Relaxed structures from a DFT study of interstitial H near the interface of SiO2 on the polar faces of 4H-SiC

They can include metastable forms and reference structures, such as a clean host or a free molecule. Learned potentials proposed many of the starting structures, and made any amorphous part.

A periodic cell (C91H9O63Si120, charge -1), relaxed in r2SCAN:
283
Lattice="11.0972 0 0 -0.4268 11.089 0 -0.8096 0.6209 25.9901" pbc="T T T"
C 4.042 4.644 0.499
C 4.916 1.643 0.643
C 3.151 7.634 0.624
C 7.942 1.051 0.735
C 0.953 5.31 0.726
C 6.139 6.872 0.697
C 8.258 9.036 0.702
C 10.832 0.12 0.76
C 1.867 2.392 0.755
C 9.995 3.061 0.782
C 7.015 3.899 0.775
C 9.165 6.075 0.811
C 0.164 8.298 0.799
C 5.285 9.824 0.78
C 2.299 10.57 0.754
Si 3.608 2.908 1.232
Si 2.735 5.862 1.171
Si 6.578 2.185 1.349
Si 5.72 5.139 1.293
Si 4.858 8.094 1.332
Si 1.877 8.827 1.341
Si 7.015 10.33 1.272
Si 1.441 0.671 1.377
Si 0.587 3.588 1.384
Si 8.719 4.327 1.391
Si -0.244 6.594 1.434
Si 7.835 7.33 1.352
Si 9.965 9.509 1.378
Si 4.016 11.052 1.36
Si 9.614 1.374 1.495
C 2.732 5.853 3.124
C 6.576 2.162 3.234
C 3.601 2.909 3.158
C 5.71 5.122 3.191
C 7.857 7.328 3.232
C 4.86 8.081 3.214
C 1.887 8.815 3.227
C 7.016 10.322 3.191
C 4.017 11.046 3.236
C 1.449 0.679 3.255
C 9.583 1.399 3.328
C 0.599 3.619 3.26
C 8.717 4.366 3.261
C -0.241 6.581 3.286
C 9.981 9.531 3.256
Si 5.291 3.397 3.844
Si 2.32 4.135 3.825
Si 4.431 6.35 3.826
Si 6.574 8.58 3.839
Si 6.152 0.441 3.864
Si 3.166 1.189 3.855
Si 0.191 1.906 3.923
Si 8.28 2.643 3.896
Si 10.426 4.854 3.897
Si 7.42 5.604 3.859
Si 1.477 7.082 3.854
Si 9.563 7.814 3.89
Si 3.588 9.317 3.865
Si 0.601 10.036 3.879
Si 8.708 10.763 3.902
C 5.294 3.393 5.741
C 2.32 4.135 5.735
C 7.424 5.606 5.748
C 4.436 6.352 5.727
C 1.471 7.085 5.747
C 6.574 8.576 5.735
C 6.151 0.432 5.754
C 3.166 1.184 5.752
C 0.182 1.909 5.794
C 8.279 2.645 5.774
C 10.422 4.86 5.773
C 9.565 7.819 5.768
C 3.588 9.316 5.756
C 0.604 10.041 5.767
C 8.707 10.771 5.78
Si 1.464 0.679 6.404
Si 9.562 1.413 6.403
Si 6.567 2.155 6.389
Si 3.594 2.903 6.388
Si 0.616 3.638 6.398
Si 8.709 4.373 6.389
Si 5.713 5.12 6.372
Si 2.742 5.856 6.384
Si -0.24 6.59 6.383
Si 7.849 7.337 6.374
Si 4.865 8.079 6.372
Si 1.887 8.811 6.395
Si 9.994 9.544 6.401
Si 6.996 10.291 6.398
Si 4.017 11.039 6.395
C 7.849 7.343 8.248
C 1.463 0.681 8.28
C 9.562 1.415 8.274
C 6.565 2.15 8.269
C 3.596 2.897 8.278
C 0.617 3.638 8.276
C 8.711 4.373 8.261
C 5.712 5.121 8.254
C 2.738 5.857 8.272
C -0.24 6.593 8.256
C 4.866 8.08 8.258
C 1.886 8.813 8.28
C 9.997 9.55 8.276
C 6.994 10.296 8.279
C 4.014 11.037 8.287
Si 7.854 0.934 8.924
Si 1.894 2.405 8.928
Si 10.004 3.136 8.903
Si 6.989 3.876 8.878
Si 4.008 4.62 8.916
Si 1.032 5.363 8.918
Si 9.14 6.114 8.867
Si 6.142 6.849 8.891
Si 3.167 7.582 8.918
Si 0.177 8.311 8.914
Si 8.281 9.068 8.9
Si 5.289 9.8 8.923
Si 2.309 10.541 8.931
Si -0.673 11.28 8.914
Si 4.868 1.668 8.951
C 6.98 3.872 10.74
C 9.134 6.121 10.727
C 7.859 0.938 10.815
C 1.9 2.408 10.813
C 10.007 3.134 10.781
C 4.004 4.621 10.808
C 1.032 5.361 10.809
C 6.139 6.853 10.774
C 3.17 7.586 10.816
C 0.174 8.301 10.8
C 8.281 9.077 10.779
C 5.287 9.801 10.819
C 2.301 10.546 10.816
C -0.672 11.282 10.787
C 4.871 1.667 10.874
Si 8.696 4.386 11.296
Si 5.724 5.115 11.378
Si -0.273 6.564 11.433
Si 7.855 7.344 11.373
Si 1.876 8.819 11.432
Si 10.001 9.559 11.403
Si 6.998 10.302 11.435
Si 1.441 0.702 11.474
Si 9.581 1.413 11.456
Si 6.601 2.174 11.483
Si 3.583 2.91 11.504
Si 0.618 3.626 11.45
Si 2.737 5.863 11.452
Si 4.875 8.081 11.463
Si 3.999 11.014 11.489
C 8.666 4.409 13.085
C 5.734 5.117 13.229
C 7.858 7.353 13.233
C 1.418 0.729 13.327
C 9.562 1.388 13.337
C 0.636 3.649 13.309
C -0.301 6.53 13.338
C 1.857 8.816 13.3
C 10.005 9.552 13.269
C 6.99 10.304 13.317
C 6.622 2.184 13.415
C 2.754 5.888 13.353
C 4.888 8.078 13.402
C 3.996 10.996 13.402
C 3.588 2.931 13.461
Si 7.46 5.611 13.8
Si 9.57 7.817 13.844
Si 10.303 4.713 13.928
Si 4.5 6.325 13.912
Si 1.396 7.098 13.908
Si 6.625 8.574 13.947
Si 0.601 10.088 13.898
Si 8.717 10.774 13.897
Si 6.142 0.445 13.965
Si 3.116 1.159 13.965
Si 8.442 2.774 13.974
Si 5.35 3.43 13.952
Si 2.251 4.202 14.002
Si 3.529 9.237 14.036
Si 0.018 2.075 14.216
C 9.754 3.417 15.197
H 7.533 5.573 15.283
H 1.261 7.169 15.357
O 4.741 6.173 15.545
O 9.486 7.941 15.476
O 8.718 10.531 15.543
O 6.043 0.411 15.586
O 3.005 0.996 15.608
O 5.542 3.651 15.582
O 1.987 4.466 15.633
O 6.95 8.596 15.584
O 0.703 10.161 15.557
O 3.325 8.937 15.664
O 0.474 1.586 15.79
Si 8.453 9.026 16.114
Si 1.593 0.487 16.243
H 9.852 3.425 16.272
Si 5.186 4.933 16.503
Si 6.213 0.728 17.141
Si 2.399 5.101 17.07
O 2.443 6.718 17.095
Si 3.079 8.213 17.109
H 10.451 1.61 17.181
O 7.445 1.754 17.316
O 3.882 4.542 17.388
O 6.254 5.302 17.657
O 8.727 8.969 17.687
O 4.883 1.44 17.753
O 4.542 8.15 17.791
O 6.068 10.388 17.871
O 1.305 11.451 17.852
O 10.005 1.456 18.033
O 2.099 9.038 18.108
O 1.503 4.552 18.308
Si 8.598 2.13 18.381
O 8.729 3.755 18.491
Si 5.576 9.043 18.634
O 8.955 6.476 18.673
Si 8.389 7.979 18.913
O 6.778 8.044 19.046
Si 1.504 10.277 18.961
Si 4.56 2.201 19.147
Si 5.878 5.03 19.245
O 3.001 2.593 19.3
O 5.494 3.471 19.411
Si 8.703 5.064 19.443
Si 1.883 3.697 19.641
H 4.828 5.911 19.748
O 0.074 10.001 19.657
O 8.108 1.478 19.789
O 4.867 9.531 19.991
O 7.235 5.219 20.113
O 0.533 2.988 20.194
O 2.513 10.618 20.208
O 4.964 1.145 20.299
O 9.05 8.576 20.253
O 9.8 4.86 20.612
Si 4.07 10.741 20.679
Si 10.078 9.69 20.801
O 2.418 4.665 20.864
Si 8.653 1.172 21.269
Si -0.521 3.6 21.274
O 9.228 10.982 21.284
O 9.526 2.469 21.723
O 1.037 6.713 21.75
O -0.261 9.036 22.081
O 7.351 0.941 22.229
Si 1.636 5.258 22.16
O 4.535 10.652 22.233
O 0.395 4.229 22.482
Si 0.176 7.648 22.753
Si 5.618 11.53 23.073
O 9.95 6.8 23.2
O 2.517 5.516 23.498
O 5.199 1.576 23.825
O 1.124 7.925 24.045
O 8.813 4.47 24.099
O 4.098 3.711 24.224
O 9.746 2.043 24.319
O 5.062 6.003 24.308
O 3.917 8.193 24.268
O 6.658 8.261 24.278
O 2.367 10.126 24.332
O 8.695 10.383 24.334
O 6.15 10.672 24.324
O -0.018 11.252 24.331
O 2.605 1.595 24.366
Si 9.573 5.886 24.471
Si 3.661 5.187 24.602
Si 4.061 2.214 24.749
Si 5.302 7.525 24.82
Si 2.421 8.571 24.765
Si 7.301 9.681 24.841
Si 1.482 11.331 24.903
Si 9.615 11.637 24.888
Si 8.779 3.133 25.047
O 7.424 2.155 25.325
O -0.11 5.674 25.285
O 8.531 6.774 25.351
H 0.974 3.025 25.65
H 6.237 4.507 25.67
H -0.667 8.872 25.694
H 4.445 10.456 25.678

A periodic cell (C91H9O63Si120, net moment 1 μB), relaxed in r2SCAN:
283
Lattice="11.0972 0 0 -0.4268 11.089 0 -0.8096 0.6209 25.9901" pbc="T T T"
C 4.048 4.639 0.503
C 4.92 1.638 0.647
C 3.158 7.629 0.625
C 7.948 1.045 0.735
C 0.96 5.305 0.726
C 6.145 6.867 0.698
C 8.263 9.031 0.7
C 10.838 0.116 0.761
C 1.873 2.386 0.757
C 10.001 3.055 0.783
C 7.021 3.894 0.776
C 9.171 6.07 0.813
C 0.17 8.293 0.8
C 5.291 9.819 0.782
C 2.305 10.564 0.755
Si 3.613 2.903 1.232
Si 2.741 5.857 1.169
Si 6.584 2.179 1.347
Si 5.726 5.134 1.292
Si 4.865 8.088 1.331
Si 1.883 8.822 1.339
Si 7.021 10.325 1.27
Si 1.446 0.665 1.376
Si 0.593 3.583 1.382
Si 8.725 4.321 1.389
Si -0.238 6.589 1.433
Si 7.841 7.324 1.35
Si 9.97 9.503 1.375
Si 4.021 11.046 1.359
Si 9.62 1.369 1.494
C 2.739 5.847 3.126
C 6.583 2.156 3.235
C 3.608 2.903 3.162
C 5.717 5.115 3.194
C 7.864 7.322 3.233
C 4.867 8.075 3.216
C 1.893 8.808 3.228
C 7.023 10.316 3.192
C 4.023 11.04 3.239
C 1.456 0.673 3.257
C 9.59 1.393 3.329
C 0.606 3.613 3.262
C 8.724 4.36 3.263
C -0.234 6.575 3.288
C 9.987 9.525 3.257
Si 5.298 3.391 3.842
Si 2.327 4.129 3.822
Si 4.438 6.344 3.824
Si 6.581 8.574 3.837
Si 6.159 0.435 3.86
Si 3.173 1.182 3.853
Si 0.198 1.9 3.92
Si 8.287 2.637 3.892
Si 10.433 4.848 3.894
Si 7.427 5.598 3.856
Si 1.484 7.076 3.85
Si 9.57 7.808 3.887
Si 3.595 9.311 3.862
Si 0.608 10.03 3.876
Si 8.715 10.757 3.899
C 5.302 3.386 5.744
C 2.328 4.128 5.738
C 4.444 6.345 5.73
C 1.479 7.077 5.748
C 6.582 8.569 5.738
C 6.16 0.426 5.755
C 3.174 1.177 5.754
C 0.189 1.902 5.796
C 8.286 2.638 5.776
C 10.43 4.853 5.775
C 7.432 5.6 5.75
C 9.574 7.812 5.77
C 3.596 9.309 5.757
C 0.611 10.034 5.769
C 8.715 10.764 5.782
Si 1.472 0.672 6.399
Si 9.57 1.406 6.398
Si 6.575 2.147 6.385
Si 3.602 2.896 6.384
Si 0.623 3.631 6.393
Si 8.716 4.367 6.384
Si 5.721 5.113 6.368
Si 2.749 5.848 6.381
Si -0.232 6.582 6.379
Si 7.857 7.33 6.37
Si 4.873 8.072 6.368
Si 1.895 8.802 6.388
Si 10.002 9.537 6.396
Si 7.005 10.285 6.394
Si 4.027 11.032 6.388
C 1.472 0.673 8.285
C 9.57 1.408 8.277
C 6.575 2.142 8.273
C 3.604 2.889 8.281
C 0.624 3.631 8.278
C 8.718 4.366 8.264
C 5.72 5.113 8.256
C 2.746 5.848 8.276
C -0.231 6.584 8.26
C 7.857 7.336 8.25
C 4.875 8.072 8.26
C 1.895 8.802 8.279
C 10.006 9.541 8.278
C 7.004 10.29 8.282
C 4.026 11.03 8.286
Si 7.864 0.927 8.921
Si 4.878 1.661 8.945
Si 1.903 2.402 8.921
Si 10.012 3.13 8.896
Si 6.996 3.869 8.874
Si 4.017 4.612 8.911
Si 1.041 5.354 8.916
Si 9.148 6.107 8.863
Si 6.15 6.841 8.886
Si 3.177 7.572 8.913
Si 0.186 8.302 8.908
Si 8.289 9.06 8.895
Si 5.299 9.792 8.918
Si 2.324 10.527 8.914
Si -0.668 11.271 8.905
C 6.988 3.866 10.742
C 9.143 6.114 10.728
C 7.871 0.932 10.826
C 1.907 2.404 10.819
C 10.013 3.129 10.784
C 4.012 4.612 10.809
C 1.039 5.348 10.821
C 6.148 6.845 10.775
C 3.18 7.573 10.817
C 0.183 8.29 10.802
C 8.29 9.07 10.779
C 5.301 9.793 10.822
C 2.324 10.525 10.802
C -0.665 11.275 10.791
C 4.882 1.659 10.881
Si 8.701 4.383 11.284
Si 1.472 0.674 11.409
Si 9.587 1.414 11.45
Si 0.616 3.618 11.45
Si 5.731 5.109 11.374
Si -0.267 6.554 11.429
Si 7.862 7.339 11.368
Si 1.888 8.802 11.423
Si 10.008 9.546 11.396
Si 7.01 10.293 11.436
Si 6.612 2.17 11.481
Si 3.596 2.905 11.501
Si 2.748 5.851 11.451
Si 4.886 8.072 11.46
Si 4.016 11.004 11.483
C 8.669 4.407 13.079
C 5.738 5.111 13.227
C 7.866 7.35 13.23
C 1.484 0.668 13.265
C -0.292 6.51 13.347
C 1.871 8.797 13.297
C 10.015 9.543 13.267
C 7.009 10.303 13.324
C 9.609 1.409 13.382
C 6.645 2.179 13.429
C 0.612 3.599 13.357
C 2.756 5.868 13.356
C 4.897 8.071 13.401
C 4.016 10.985 13.404
C 3.597 2.923 13.468
Si 7.454 5.617 13.795
Si 10.293 4.72 13.925
Si 4.505 6.319 13.915
Si 1.41 7.081 13.913
Si 9.573 7.805 13.851
Si 0.614 10.041 13.889
Si 8.731 10.762 13.919
Si 6.16 0.436 13.978
Si 3.165 1.148 13.966
Si 0.234 1.863 13.984
Si 8.437 2.786 13.967
Si 5.363 3.432 13.965
Si 2.257 4.192 14.032
Si 6.634 8.568 13.951
Si 3.544 9.225 14.04
C 9.44 3.73 15.331
H 7.521 5.591 15.278
H 1.27 7.168 15.361
O 4.742 6.175 15.545
O 9.491 7.933 15.481
O 0.67 10.202 15.537
O 6.04 0.416 15.594
O 2.96 1.022 15.598
O 0.433 1.644 15.645
O 5.551 3.661 15.591
O 1.968 4.484 15.646
O 6.954 8.588 15.585
O 8.727 10.519 15.556
O 3.319 8.944 15.659
Si 8.454 9.012 16.13
Si 1.532 0.537 16.222
H 9.415 3.825 16.408
Si 5.182 4.942 16.515
H 10.358 1.731 17.093
Si 2.389 5.124 17.088
O 2.431 6.742 17.105
Si 3.067 8.24 17.117
Si 6.196 0.737 17.155
O 7.422 1.774 17.326
O 3.87 4.552 17.383
O 4.858 1.449 17.745
O 6.244 5.321 17.668
O 8.72 8.958 17.698
O 4.528 8.169 17.795
O 1.218 11.502 17.824
O 6.057 10.399 17.881
O 9.99 1.524 17.964
O 2.079 9.101 18.072
O 1.491 4.571 18.317
Si 8.576 2.142 18.396
O 8.686 3.766 18.533
Si 5.558 9.059 18.65
O 8.928 6.479 18.7
Si 8.371 7.986 18.939
Si 1.467 10.326 18.941
Si 4.539 2.215 19.143
O 6.76 8.063 19.063
O 2.977 2.599 19.286
Si 5.854 5.048 19.257
O 5.474 3.485 19.398
Si 8.672 5.077 19.49
Si 1.865 3.704 19.65
O 0.05 10.023 19.645
H 4.794 5.925 19.743
O 8.132 1.44 19.785
O 4.828 9.546 19.993
O 7.198 5.239 20.143
O 0.506 3.004 20.19
O 2.49 10.674 20.171
O 4.96 1.163 20.289
O 9.039 8.59 20.268
O 9.774 4.871 20.648
Si 4.042 10.768 20.675
Si 10.079 9.696 20.813
O 2.415 4.656 20.873
Si 8.652 1.164 21.285
Si -0.536 3.606 21.292
O 9.238 10.986 21.314
O 9.507 2.475 21.727
O 1.039 6.705 21.751
O -0.241 9.032 22.071
O 7.336 0.932 22.221
Si 1.636 5.253 22.172
O 4.502 10.675 22.228
O 0.393 4.224 22.492
Si 0.183 7.644 22.755
Si 5.606 11.526 23.073
O 9.954 6.803 23.203
O 2.518 5.514 23.505
O 5.207 1.574 23.839
O 1.132 7.922 24.045
O 8.822 4.467 24.099
O 4.097 3.706 24.225
O 9.755 2.039 24.318
O 5.067 5.995 24.31
O 3.925 8.188 24.268
O 6.668 8.248 24.279
O 2.375 10.122 24.334
O 8.694 10.383 24.332
O 6.143 10.652 24.31
O -0.014 11.241 24.332
O 2.607 1.59 24.367
Si 9.58 5.884 24.472
Si 3.665 5.182 24.605
Si 4.061 2.21 24.753
Si 5.309 7.518 24.82
Si 2.43 8.566 24.765
Si 7.303 9.674 24.837
Si 1.486 11.324 24.903
Si 9.62 11.632 24.887
Si 8.787 3.128 25.046
O 7.435 2.145 25.326
O -0.103 5.67 25.285
O 8.538 6.77 25.354
H 0.982 3.02 25.652
H 6.243 4.502 25.671
H -0.66 8.866 25.695
H 4.451 10.451 25.679

A periodic cell (C91H9O63Si120, charge +1), relaxed in r2SCAN:
283
Lattice="11.0972 0 0 -0.4268 11.089 0 -0.8096 0.6209 25.9901" pbc="T T T"
C 4.06 4.633 0.496
C 4.931 1.632 0.643
C 3.171 7.624 0.62
C 7.96 1.039 0.731
C 0.972 5.3 0.722
C 6.158 6.861 0.694
C 8.276 9.025 0.697
C 10.85 0.11 0.758
C 1.885 2.381 0.754
C 10.012 3.05 0.78
C 7.033 3.888 0.772
C 9.184 6.065 0.81
C 0.183 8.288 0.797
C 5.303 9.814 0.779
C 2.317 10.559 0.752
Si 3.626 2.898 1.225
Si 2.755 5.852 1.16
Si 6.595 2.173 1.34
Si 5.738 5.128 1.283
Si 7.853 7.319 1.344
Si 4.878 8.083 1.324
Si 1.896 8.817 1.333
Si 7.033 10.319 1.262
Si 1.459 0.66 1.37
Si 0.604 3.578 1.374
Si 8.737 4.316 1.383
Si -0.225 6.584 1.427
Si 9.982 9.498 1.369
Si 4.033 11.041 1.354
Si 9.633 1.363 1.487
C 2.753 5.843 3.122
C 6.596 2.151 3.232
C 3.621 2.898 3.159
C 5.731 5.11 3.19
C 7.877 7.318 3.232
C 4.881 8.07 3.213
C 1.907 8.804 3.226
C 7.035 10.311 3.189
C 4.037 11.035 3.237
C 1.469 0.668 3.254
C 9.602 1.388 3.326
C 0.619 3.609 3.258
C 8.736 4.356 3.26
C -0.22 6.571 3.285
C 10 9.521 3.255
Si 3.186 1.178 3.846
Si 5.312 3.387 3.834
Si 2.341 4.125 3.811
Si 7.44 5.594 3.848
Si 4.452 6.339 3.816
Si 1.498 7.071 3.842
Si 6.594 8.571 3.83
Si 6.174 0.43 3.855
Si 0.211 1.895 3.911
Si 8.3 2.633 3.884
Si 10.446 4.844 3.884
Si 9.583 7.804 3.88
Si 3.609 9.306 3.855
Si 0.62 10.025 3.869
Si 8.727 10.752 3.891
C 5.318 3.382 5.743
C 2.344 4.125 5.731
C 7.446 5.596 5.748
C 4.461 6.341 5.729
C 1.495 7.073 5.745
C 6.595 8.566 5.737
C 6.175 0.421 5.756
C 3.186 1.172 5.754
C 0.202 1.897 5.792
C 8.3 2.634 5.772
C 10.444 4.851 5.77
C 9.587 7.809 5.77
C 3.613 9.304 5.754
C 0.623 10.029 5.769
C 8.727 10.759 5.779
Si 1.483 0.667 6.39
Si 9.582 1.399 6.384
Si 6.591 2.143 6.379
Si 3.616 2.893 6.372
Si 0.639 3.628 6.373
Si 8.73 4.363 6.371
Si 5.737 5.109 6.362
Si 2.768 5.845 6.369
Si -0.216 6.581 6.365
Si 7.869 7.328 6.362
Si 4.89 8.067 6.364
Si 1.912 8.8 6.376
Si 10.012 9.535 6.39
Si 7.019 10.28 6.392
Si 4.041 11.027 6.38
C 7.869 7.332 8.249
C 1.48 0.669 8.286
C 9.58 1.4 8.268
C 6.59 2.138 8.277
C 3.619 2.888 8.276
C 0.642 3.629 8.264
C 8.736 4.363 8.26
C 5.739 5.11 8.26
C 2.768 5.846 8.272
C -0.213 6.588 8.254
C 4.893 8.067 8.266
C 1.915 8.802 8.272
C 10.011 9.543 8.283
C 7.02 10.283 8.292
C 4.041 11.024 8.283
Si 9.161 6.11 8.84
Si 7.878 0.92 8.92
Si 4.887 1.655 8.93
Si 1.918 2.397 8.898
Si 10.031 3.116 8.862
Si 7.014 3.866 8.866
Si 4.039 4.609 8.906
Si 1.064 5.352 8.886
Si 6.168 6.836 8.892
Si 3.196 7.572 8.906
Si 0.205 8.316 8.882
Si 8.299 9.047 8.907
Si 5.314 9.788 8.919
Si 2.338 10.528 8.905
Si -0.663 11.273 8.907
C 7.02 3.861 10.75
C 9.167 6.116 10.712
C 7.881 0.924 10.838
C 1.924 2.397 10.807
C 10.044 3.11 10.75
C 4.042 4.608 10.815
C 1.065 5.351 10.803
C 6.168 6.833 10.796
C 3.2 7.575 10.819
C 0.206 8.325 10.777
C 8.298 9.042 10.814
C 5.314 9.79 10.83
C 2.333 10.533 10.799
C -0.671 11.284 10.81
C 4.884 1.655 10.86
Si 8.753 4.369 11.215
Si -0.231 6.603 11.328
Si 1.474 0.672 11.407
Si 0.643 3.608 11.38
Si 5.764 5.1 11.395
Si 2.781 5.852 11.443
Si 7.876 7.3 11.413
Si 1.912 8.815 11.414
Si 10.012 9.552 11.403
Si 9.581 1.426 11.473
Si 6.601 2.157 11.457
Si 3.608 2.9 11.486
Si 4.906 8.069 11.469
Si 7.021 10.28 11.453
Si 4.026 11.004 11.478
C 8.806 4.371 13.022
C 1.469 0.682 13.266
C 5.79 5.075 13.266
C -0.229 6.597 13.258
C 7.89 7.255 13.325
C 1.893 8.821 13.29
C 10.016 9.555 13.276
C 7.021 10.282 13.346
C 6.594 2.173 13.377
C 3.576 2.914 13.443
C 0.639 3.609 13.369
C 2.796 5.869 13.353
C 4.922 8.064 13.417
C 4.017 10.987 13.403
C 9.568 1.46 13.476
Si 10.448 4.862 13.493
Si 7.543 5.435 13.881
Si 4.554 6.311 13.931
Si 1.473 7.109 13.89
Si 9.585 7.821 13.861
Si 0.619 10.052 13.897
Si 6.159 0.425 13.977
Si 3.158 1.147 13.967
Si 0.222 1.865 14.004
Si 8.278 2.833 13.956
Si 5.313 3.406 13.966
Si 2.296 4.204 14.043
Si 6.658 8.535 13.99
Si 3.563 9.23 14.047
Si 8.727 10.769 13.959
H 1.247 7.16 15.328
C 8.071 4.202 15.355
O 9.545 7.925 15.493
O 0.666 10.23 15.539
O 6.047 0.438 15.589
O 2.957 1.035 15.598
O 5.353 3.61 15.6
O 1.974 4.489 15.645
H 9.094 4.534 15.619
O 4.771 6.171 15.56
O 6.992 8.557 15.619
O 8.745 10.5 15.586
O 0.442 1.687 15.658
O 3.314 8.94 15.657
Si 1.534 0.558 16.24
Si 8.492 8.991 16.161
H 7.558 4.033 16.288
Si 5.112 4.914 16.541
H 10.39 1.758 17.122
Si 2.337 5.141 17.108
O 2.382 6.758 17.085
Si 3.053 8.243 17.123
Si 6.192 0.727 17.164
O 7.417 1.764 17.336
O 3.816 4.596 17.442
O 6.217 5.262 17.662
O 8.755 8.936 17.723
O 4.851 1.429 17.755
O 4.515 8.148 17.792
O 1.212 11.511 17.836
O 6.051 10.376 17.859
O 9.985 1.492 17.956
O 2.071 9.115 18.064
O 1.43 4.564 18.313
Si 8.584 2.131 18.4
O 8.71 3.756 18.505
Si 5.55 9.043 18.644
O 8.923 6.462 18.699
Si 8.372 7.968 18.96
O 6.758 8.051 19.049
Si 1.452 10.324 18.953
Si 4.514 2.196 19.152
O 2.952 2.593 19.255
Si 5.848 5.02 19.27
O 5.448 3.466 19.409
Si 8.682 5.054 19.483
Si 1.84 3.691 19.643
O 0.029 10.01 19.635
O 8.135 1.435 19.787
H 4.809 5.923 19.753
O 4.815 9.541 19.977
O 7.205 5.2 20.131
O 0.494 2.978 20.193
O 2.472 10.655 20.186
O 4.926 1.151 20.303
O 9.029 8.57 20.292
O 9.779 4.853 20.642
Si 4.028 10.749 20.685
Si 10.074 9.683 20.821
O 2.405 4.646 20.853
Si 8.649 1.153 21.29
Si -0.538 3.59 21.3
O 9.236 10.976 21.314
O 9.498 2.466 21.734
O 1.045 6.696 21.745
O -0.227 9.026 22.069
O 7.33 0.916 22.214
Si 1.64 5.242 22.164
O 4.506 10.646 22.229
O 0.398 4.213 22.49
Si 0.196 7.637 22.753
Si 5.606 11.506 23.073
O 9.966 6.799 23.2
O 2.532 5.498 23.491
O 5.207 1.556 23.833
O 1.149 7.914 24.04
O 8.832 4.462 24.096
O 4.118 3.699 24.222
O 9.767 2.034 24.315
O 5.079 5.99 24.304
O 3.94 8.185 24.264
O 6.683 8.24 24.275
O 2.387 10.119 24.329
O 8.704 10.378 24.328
O 6.151 10.642 24.312
O -0.004 11.233 24.329
O 2.611 1.59 24.366
Si 9.591 5.878 24.468
Si 3.678 5.174 24.595
Si 4.069 2.203 24.748
Si 5.323 7.512 24.813
Si 2.444 8.563 24.759
Si 7.316 9.666 24.832
Si 1.496 11.32 24.898
Si 9.63 11.626 24.882
Si 8.796 3.123 25.04
O 7.444 2.139 25.322
O -0.092 5.663 25.282
O 8.553 6.766 25.353
H 0.994 3.014 25.649
H 6.256 4.496 25.667
H -0.647 8.861 25.692
H 4.461 10.446 25.677
